Relaxed surfaces of MgB2C (Cmcm)

Miller indices refer to the conventional cell with roughly a = 8.6 Å, b = 4.9 Å, c = 7.2 Å. A slab's termination, or an adsorbate's site, needn't be the most stable one. Unless it was free, the lattice is the bulk crystal's, which may come from another functional.

A (001) slab (16 B, 8 C and 8 Mg atoms), relaxed in r2SCAN:
32
Lattice="4.9264 0 0 2.4632 4.3054 0 0 0 28.6227" pbc="T T F"
Mg 4.984 2.88 7.37
B 1.677 0.012 8.912
B 3.426 0.023 8.946
B 3.263 2.828 8.916
C 4.141 1.458 8.989
B 5.756 1.466 8.978
C 1.665 2.868 8.993
Mg 2.485 1.417 10.708
Mg 4.942 2.906 10.719
B 1.535 0.007 12.519
B 3.262 0.006 12.515
B 4.133 1.47 12.526
C 5.746 1.456 12.539
B 1.671 2.843 12.523
C 3.281 2.858 12.525
Mg 2.462 1.402 14.313
Mg 4.928 2.904 14.31
C 4.109 1.447 16.098
B 5.719 1.462 16.1
C 1.644 2.849 16.084
B 3.257 2.835 16.097
B 4.127 4.299 16.108
B 5.854 4.299 16.104
Mg 2.448 1.399 17.904
Mg 4.905 2.889 17.915
C 5.725 1.437 19.63
B 1.634 2.839 19.644
C 3.248 2.848 19.634
B 4.127 1.477 19.707
B 3.964 4.283 19.677
B 5.712 4.293 19.711
Mg 2.406 1.425 21.253

A (001) slab (16 B, 8 C and 8 Mg atoms), relaxed in r2SCAN with the first 16 atoms held:
32
Lattice="4.9264 0 0 2.4632 4.3054 0 0 0 26.8349" pbc="T T F"
B 1.666 0 10.736
B 3.394 0 10.736
C 4.111 1.45 10.736
B 5.724 1.462 10.736
B 3.26 2.843 10.736
C 1.648 2.856 10.736
Mg 2.463 1.397 12.524
Mg 4.926 2.909 12.524
B 1.532 0 14.311
B 3.26 0 14.311
C 5.742 1.45 14.311
B 4.129 1.462 14.311
B 1.666 2.843 14.311
C 3.279 2.856 14.311
Mg 2.463 1.397 16.099
Mg 4.926 2.909 16.099
B 4.048 1.515 7.092
B 6.512 2.791 7.092
B 1.393 0 7.218
B 3.281 0 7.157
C 5.717 1.439 7.218
C 3.254 2.867 7.218
Mg 2.421 1.431 8.908
Mg 4.885 2.874 8.908
B 1.667 0 17.946
B 3.393 0 17.901
C 4.11 1.449 17.884
B 5.723 1.469 17.912
B 3.26 2.836 17.912
C 1.646 2.856 17.884
Mg 2.467 1.425 19.724
Mg 4.93 2.88 19.724

A (101) slab (32 B, 16 C and 16 Mg atoms), relaxed in r2SCAN:
64
Lattice="4.9264 0 0 0 11.1931 0 0 0 24.4408" pbc="T T F"
C 4.156 2.06 7.502
B 0.516 2.623 7.536
C 3.234 7.656 7.502
B 1.948 8.219 7.536
Mg 4.746 0.005 7.569
Mg 2.643 5.602 7.569
B 1.761 3.495 8.022
B 0.702 9.091 8.022
B 3.459 3.394 8.112
B 3.931 8.99 8.112
Mg 2.445 1.26 8.573
Mg 0.019 6.857 8.573
B 0.85 4.615 8.981
C 4.159 4.573 8.981
B 1.613 10.212 8.981
C 3.231 10.17 8.981
C 0.765 0.021 9.927
B 4.095 0.026 9.903
C 1.698 5.618 9.927
B 3.295 5.622 9.903
Mg 2.448 3.38 10.387
Mg 0.015 8.977 10.387
B 1.501 1.146 10.839
B 3.22 1.144 10.842
B 0.963 6.743 10.839
B 4.17 6.74 10.842
Mg 0.008 4.528 11.322
Mg 2.456 10.124 11.322
C 0.783 2.27 11.756
B 4.098 2.273 11.773
C 1.681 7.867 11.756
B 3.292 7.87 11.773
B 1.635 3.323 12.668
C 3.246 3.326 12.685
B 0.828 8.92 12.668
C 4.144 8.923 12.685
Mg 2.471 1.069 13.118
Mg 4.919 6.666 13.118
B 0.757 4.453 13.599
B 3.964 4.45 13.602
B 1.706 10.05 13.599
B 3.426 10.047 13.602
Mg 4.911 2.217 14.054
Mg 2.478 7.813 14.054
B 1.632 5.571 14.537
C 3.228 5.576 14.513
B 0.832 11.167 14.537
C 4.161 11.172 14.513
C 1.696 1.023 15.46
B 3.313 0.981 15.46
C 0.767 6.62 15.46
B 4.077 6.578 15.46
Mg 4.908 4.337 15.868
Mg 2.482 9.933 15.868
B 0.995 2.203 16.328
B 1.468 7.799 16.328
B 4.224 2.102 16.419
B 3.165 7.699 16.419
B 2.979 2.974 16.905
C 1.692 3.537 16.939
Mg 2.283 5.592 16.872
B 4.411 8.57 16.905
C 0.771 9.134 16.939
Mg 0.18 11.188 16.872
